Relaxed surfaces of Ga2BeO4 (Pnma)

Miller indices refer to the conventional cell with roughly a = 9.8 Å, b = 5.7 Å, c = 4.5 Å. A slab's termination, or an adsorbate's site, needn't be the most stable one. Unless it was free, the lattice is the bulk crystal's, which may come from another functional.

A (121) slab (20 Be, 40 Ga and 80 O atoms), relaxed in r2SCAN:
140
Lattice="10.7283 0 0 3.8532 10.0453 0 0 0 25.7936" pbc="T T F"
O 4.322 3.582 6.9
O 9.929 1.379 7.194
O 7.212 0.38 7.378
O 4.28 1.04 7.412
Be 3.587 2.453 7.626
O 6.56 7.907 7.714
O 11.679 7.423 7.753
Be 8.617 0.971 7.929
O 9.115 8.305 7.95
Ga 7.65 9.423 7.951
Ga 5.314 4.491 8.06
Be 11.142 6.005 8.082
Ga 5.99 1.527 8.176
Ga 11.26 1.783 8.229
Ga 8.033 6.789 8.225
O 3.818 8.42 8.185
Ga 2.681 6.906 8.265
O 12.422 5.193 8.403
O 7.139 5.061 8.487
O 9.657 5.627 8.487
Be 5.179 7.682 8.512
O 2.304 2.312 8.649
O 4.512 6.077 8.564
Ga 10.866 8.902 8.601
O 7.972 2.286 8.84
Ga 8.893 3.868 8.997
O 5.338 3.009 9.212
O 10.626 3.19 9.408
O 12.513 9.887 9.425
O 6.076 0.404 9.734
O 7.29 9.751 9.762
O 0.556 0.729 9.858
Ga 1.641 4.131 9.96
Ga 14.176 9.091 9.983
Be 7.192 5.381 10.206
O 7.836 6.902 10.167
O 13.367 7.219 10.189
O 5.253 7.88 10.232
O 10.705 7.851 10.419
Ga 2.356 1.174 10.459
Ga 7.717 1.155 10.483
Ga 4.262 6.23 10.54
Be 4.788 0.214 10.573
Ga 9.615 6.267 10.586
Be 10.685 2.101 10.664
O 8.528 4.569 10.735
O 3.343 4.451 10.829
O 5.864 5.157 10.977
O 11.373 5.472 10.964
Be 12.026 7.053 10.957
Ga 5.114 3.244 11.087
O 4.108 1.613 11.232
Ga 6.87 8.312 11.154
O 9.323 1.887 11.418
O 1.341 2.589 11.379
O 6.804 2.507 11.683
O 8.647 9.247 11.851
O 14.142 9.225 11.981
O 6.087 9.942 12.029
O 7.442 0.114 12.209
Ga 8.489 3.447 12.412
Ga 10.346 8.503 12.416
Be 3.361 4.742 12.467
O 3.995 6.315 12.488
O 9.523 6.649 12.498
O 12.066 7.334 12.588
O 6.849 7.275 12.803
Be 4.744 9.733 12.824
Ga 3.853 0.58 12.897
Ga 9.217 0.58 12.897
Ga 5.78 5.602 12.897
Ga 11.144 5.602 12.897
Be 6.815 1.471 12.97
O 4.71 3.93 12.991
O 10.222 3.871 13.205
O 2.036 4.555 13.296
O 7.564 4.89 13.305
Be 8.199 6.463 13.326
Ga 1.214 2.701 13.378
Ga 3.071 7.758 13.382
O 10.993 1.046 13.585
O 5.473 1.263 13.764
O 8.146 1.98 13.813
O 2.913 1.957 13.942
O 4.756 8.697 14.11
O 10.219 8.616 14.414
O 12.965 9.318 14.375
Ga 4.689 2.892 14.64
O 7.452 9.592 14.561
Ga 6.445 7.96 14.707
Be 10.262 4.152 14.837
O 10.915 5.732 14.83
O 5.695 6.047 14.816
O 8.216 6.753 14.964
O 3.032 6.635 15.058
Be 11.603 9.103 15.129
Be 2.919 0.945 15.22
Ga 1.945 4.937 15.208
Ga 10.718 0.004 15.31
Ga 7.297 4.974 15.254
Ga 9.203 10.031 15.335
O 11.583 3.353 15.375
O 6.307 3.325 15.561
O 8.921 3.986 15.604
O 3.723 4.303 15.626
Be 4.368 5.824 15.588
Ga 8.112 2.114 15.811
Ga 9.918 7.073 15.834
O 7.151 0.43 15.936
O 4.269 1.454 16.032
O 1.631 0.755 16.059
O 9.775 1.318 16.369
O 11.662 8.015 16.385
O 6.222 8.195 16.581
Ga 13.394 7.336 16.796
O 3.588 8.918 16.953
O 9.256 8.893 17.144
Ga 11.421 2.303 17.192
O 7.047 5.127 17.23
Be 6.381 3.523 17.281
O 12.631 5.577 17.306
O 4.421 6.144 17.306
O 9.865 6.012 17.39
Ga 8.878 4.299 17.529
O 7.742 2.785 17.608
Ga 3.526 4.416 17.569
Ga 11.028 9.421 17.565
Ga 5.569 9.678 17.617
Be 11.145 5.199 17.711
Ga 6.245 6.714 17.734
Ga 3.91 1.782 17.842
O 2.445 2.899 17.843
Be 9.817 0.188 17.865
O 10.609 3.781 18.04
O 5 3.298 18.08
Be 7.973 8.752 18.167
O 3.426 0.119 18.382
O 0.494 0.779 18.416
O 12.359 9.825 18.599
O 7.238 7.623 18.894

A (100) slab (8 Be, 16 Ga and 32 O atoms), relaxed in r2SCAN:
56
Lattice="4.5463 0 0 0 5.6938 0 0 0 32.9518" pbc="T T F"
Ga 4.248 1.423 7.527
O 3.468 2.98 7.525
O 3.468 5.561 7.525
Be 4.231 4.27 8.127
O 1.2 4.27 8.383
O 1.172 1.423 8.555
Ga 2.244 2.916 9.145
Ga 2.244 5.625 9.145
O 3.467 4.27 9.773
O 3.31 1.423 9.998
Be 0.321 1.423 10.202
O 1.094 0.14 10.787
O 1.094 2.707 10.787
Ga 0.044 4.27 11.337
Ga 2.336 1.423 11.85
O 3.369 2.97 12.445
O 3.369 5.57 12.445
O 1.018 4.27 13.141
Be 2.592 4.27 13.122
O 1.231 1.423 13.437
Ga 0.017 2.848 14.038
Ga 0.017 5.693 14.038
O 3.346 4.27 14.64
O 3.556 1.423 14.932
Be 1.98 1.423 14.953
O 1.207 0.126 15.63
O 1.207 2.721 15.63
Ga 2.246 4.27 16.231
Ga 4.519 1.423 16.721
O 3.481 2.973 17.322
O 3.481 5.568 17.322
O 1.282 4.27 18.02
Be 4.254 4.27 17.998
O 1.072 1.423 18.311
Ga 2.29 0.001 18.914
Ga 2.29 2.846 18.914
O 3.504 4.27 19.515
Be 0.319 1.423 19.83
O 3.291 1.423 19.811
O 1.096 0.123 20.507
O 1.096 2.723 20.507
Ga 0.063 4.27 21.102
Ga 2.317 1.423 21.614
O 3.367 2.987 22.165
O 3.367 5.554 22.165
Be 2.594 4.27 22.75
O 1.037 4.27 22.953
O 1.194 1.423 23.178
Ga 4.517 0.069 23.806
Ga 4.517 2.778 23.806
O 3.446 4.27 24.397
O 3.473 1.423 24.569
Be 1.958 1.423 24.825
O 1.195 0.133 25.426
O 1.195 2.714 25.426
Ga 1.975 4.27 25.425

A (111) slab (16 Be, 32 Ga and 64 O atoms), relaxed in r2SCAN with the first 44 atoms held:
112
Lattice="7.2862 0 0 2.8368 10.3783 0 0 0 27.9895" pbc="T T F"
Be 7.4 9.133 11.458
O 4.288 6.42 11.973
O 6.642 1.147 12.203
O 5.384 3.705 12.168
O 3.192 9.179 12.228
Ga 4.783 1.768 12.263
Ga 6.147 6.933 12.327
Ga 1.14 2.229 12.431
Ga 3.643 4.581 12.379
Ga 5.061 9.77 12.379
Ga 2.503 7.394 12.495
O 6.931 10.361 12.53
O 1.903 5.457 12.59
O 7.931 8.015 12.555
O 2.998 2.742 12.784
Be 7.173 0.029 13.3
O 5.546 8.356 13.646
O 1.382 0.593 13.724
O 7.738 3.423 13.783
Be 8.206 5.053 13.753
O 6.71 5.758 13.791
Ga 5.868 3.973 14.048
Ga 7.286 9.162 14.048
O 5.025 2.188 14.305
Be 3.529 2.893 14.343
O 3.998 4.523 14.313
O 3.067 7.353 14.372
O 9.027 9.968 14.45
Be 4.563 7.917 14.796
O 1.451 5.204 15.312
O 2.547 2.489 15.506
O 6.642 10.309 15.541
Ga 1.946 0.551 15.601
O 7.641 7.963 15.566
Ga 8.093 3.365 15.717
Ga 3.31 5.717 15.665
Ga 9.511 8.554 15.717
Ga 5.589 1.013 15.769
Ga 6.953 6.178 15.833
O 6.352 4.241 15.928
O 5.094 6.799 15.893
O 4.095 9.145 15.868
O 7.448 1.526 16.122
Be 7.173 9.191 16.638
O 1.211 0.45 6.866
Ga 2.636 1.186 7.544
O 4.332 2.003 7.706
O 8.892 9.609 7.738
Be 3.115 10.15 7.887
O 7.099 7.581 8.677
Ga 5.135 0.56 8.751
O 8.054 4.826 8.783
O 6.089 10.307 8.913
O 2.176 2.371 9
Ga 6.454 5.848 9.066
Ga 8.821 8.238 9.054
O 6.889 1.284 9.163
Ga 7.651 2.988 9.18
O 4.771 6.67 9.153
O 3.619 9.234 9.189
Ga 4.039 3.225 9.281
Ga 5.41 8.5 9.258
O 5.78 3.937 9.45
Be 2.788 1.13 10.018
Be 3.785 6.264 10.293
O 2.266 6.961 10.303
O 8.387 9.607 10.326
O 4.234 1.73 10.424
O 3.288 4.629 10.373
Ga 7.287 0.014 10.645
Ga 8.708 5.22 10.609
O 7.849 3.436 11.043
Be 6.353 4.159 11.038
O 6.83 5.738 10.994
O 1.737 0.791 11.116
O 5.923 8.546 11.084
O 2.716 7.122 17.015
O 8.661 9.766 17.05
Be 5.403 3.817 17.107
O 3.889 4.512 17.066
O 4.922 2.22 17.159
Ga 3.069 2.676 17.37
Ga 4.45 7.965 17.381
O 1.2 3.281 17.597
O 2.198 0.963 17.67
Be 0.689 1.656 17.659
O 6.161 8.765 17.742
O 7.433 6.162 17.85
Be 9.013 6.748 18.277
O 5.899 4.054 18.682
O 6.985 1.282 18.779
Ga 7.842 4.455 18.922
Ga 3.935 5.02 18.908
O 3.795 9.076 18.869
Ga 9.231 9.713 18.982
O 4.771 6.69 19.064
Ga 6.792 7.59 19.078
Ga 5.298 2.247 19.177
O 2.175 5.506 19.153
O 8.573 7.972 19.206
O 3.525 3.12 19.326
Ga 5.569 10.249 19.256
O 4.558 0.378 19.502
Be 4.462 8.041 19.85
Be 2.328 2.626 20.208
O 5.798 8.588 20.345
O 0.965 3.322 20.379
O 2.082 1.125 20.534
Ga 7.514 1.498 20.658
Be 5.342 0.558 20.889
O 9.492 10.143 20.895
O 5.706 2.072 21.037

A (201) slab (16 Be, 32 Ga and 64 O atoms), relaxed in r2SCAN with the first 44 atoms held:
112
Lattice="5.6938 0 0 0 13.3328 0 0 0 27.3535" pbc="T T F"
Be 4.27 0.672 11.199
O 2.974 12.983 11.304
O 5.567 12.983 11.304
O 2.974 6.242 11.385
O 5.567 6.242 11.385
Ga 4.27 11.341 11.462
Ga 0 8.217 11.597
Ga 2.847 8.217 11.597
Ga 1.423 5.093 11.732
O 0.127 10.192 11.809
O 2.72 10.192 11.809
O 0.127 3.45 11.89
O 2.72 3.45 11.89
Be 1.423 2.429 11.994
Be 4.27 6.209 12.411
O 4.27 1.272 12.786
O 4.27 7.833 12.899
O 1.423 8.185 12.944
O 1.423 1.341 13.134
Ga 4.27 3.184 13.06
Ga 0 0 13.259
Ga 2.847 0 13.259
O 4.27 11.991 13.385
Ga 1.423 10.149 13.459
O 4.27 5.148 13.575
O 1.423 5.5 13.62
O 1.423 12.061 13.733
Be 1.423 7.124 14.108
Be 4.27 10.904 14.524
O 2.974 9.883 14.629
O 5.567 9.883 14.629
O 2.974 3.141 14.71
O 5.567 3.141 14.71
Ga 4.27 8.24 14.787
Ga 0 5.116 14.922
Ga 2.847 5.116 14.922
Ga 1.423 1.992 15.057
O 0.127 7.091 15.134
O 2.72 7.091 15.134
O 0.127 0.349 15.215
O 2.72 0.349 15.215
Be 1.423 12.661 15.32
Be 4.27 3.108 15.736
O 4.27 11.504 16.111
O 1.423 11.647 7.033
Be 1.423 13.11 7.555
O 3.023 2.673 7.99
O 5.518 2.673 7.99
Be 4.27 3.564 7.998
O 2.893 9.328 8.092
O 5.648 9.328 8.092
Ga 4.27 1.177 8.296
Ga 0.091 11.171 8.32
Ga 2.756 11.171 8.32
O 0.052 13.261 8.324
O 2.795 13.261 8.324
Ga 1.423 8.146 8.504
O 0.182 6.592 8.581
O 2.664 6.592 8.581
Be 1.423 5.733 8.871
Be 4.27 9.153 8.888
O 4.27 4.406 9.39
O 4.27 11.024 9.457
Ga 4.27 6.338 9.606
O 1.423 11.35 9.71
O 1.423 4.45 9.772
Ga 0.022 3.121 9.884
Ga 2.824 3.121 9.884
O 4.27 1.773 10.136
O 4.27 8.274 10.226
Ga 1.423 13.259 10.208
O 1.423 1.811 10.397
O 1.423 8.628 10.352
Be 1.423 10.22 10.82
O 4.27 4.754 16.213
O 1.423 5.091 16.253
Ga 4.27 0.125 16.447
O 1.423 11.545 16.395
Ga 0.007 10.214 16.557
Ga 2.84 10.214 16.557
Ga 1.423 7.061 16.745
O 4.27 8.913 16.716
O 4.27 2.035 16.926
O 1.423 2.381 16.993
O 1.423 8.951 17.039
Be 1.423 3.967 17.341
O 2.982 6.848 17.924
O 5.559 6.848 17.924
Be 4.27 7.871 17.874
O 2.921 0.007 18.126
O 5.62 0.007 18.126
Ga 4.27 5.216 18.105
Ga 1.423 12.218 18.208
Ga 2.86 1.988 18.414
Ga 5.681 1.988 18.414
O 0.094 4.086 18.401
O 2.753 4.086 18.401
O 0.192 10.576 18.512
O 2.655 10.576 18.512
Be 1.423 9.503 18.689
Be 4.27 13.301 19.356
O 4.27 8.559 19.519
Ga 4.27 10.51 19.511
O 4.27 1.598 19.579
O 1.423 2.283 19.714
Ga 1.423 4.144 19.778
Ga 0.035 7.115 19.839
Ga 2.812 7.115 19.839
O 1.423 8.389 19.84
O 4.27 5.982 20.095
O 4.27 12.086 20.295
O 1.423 5.857 20.411
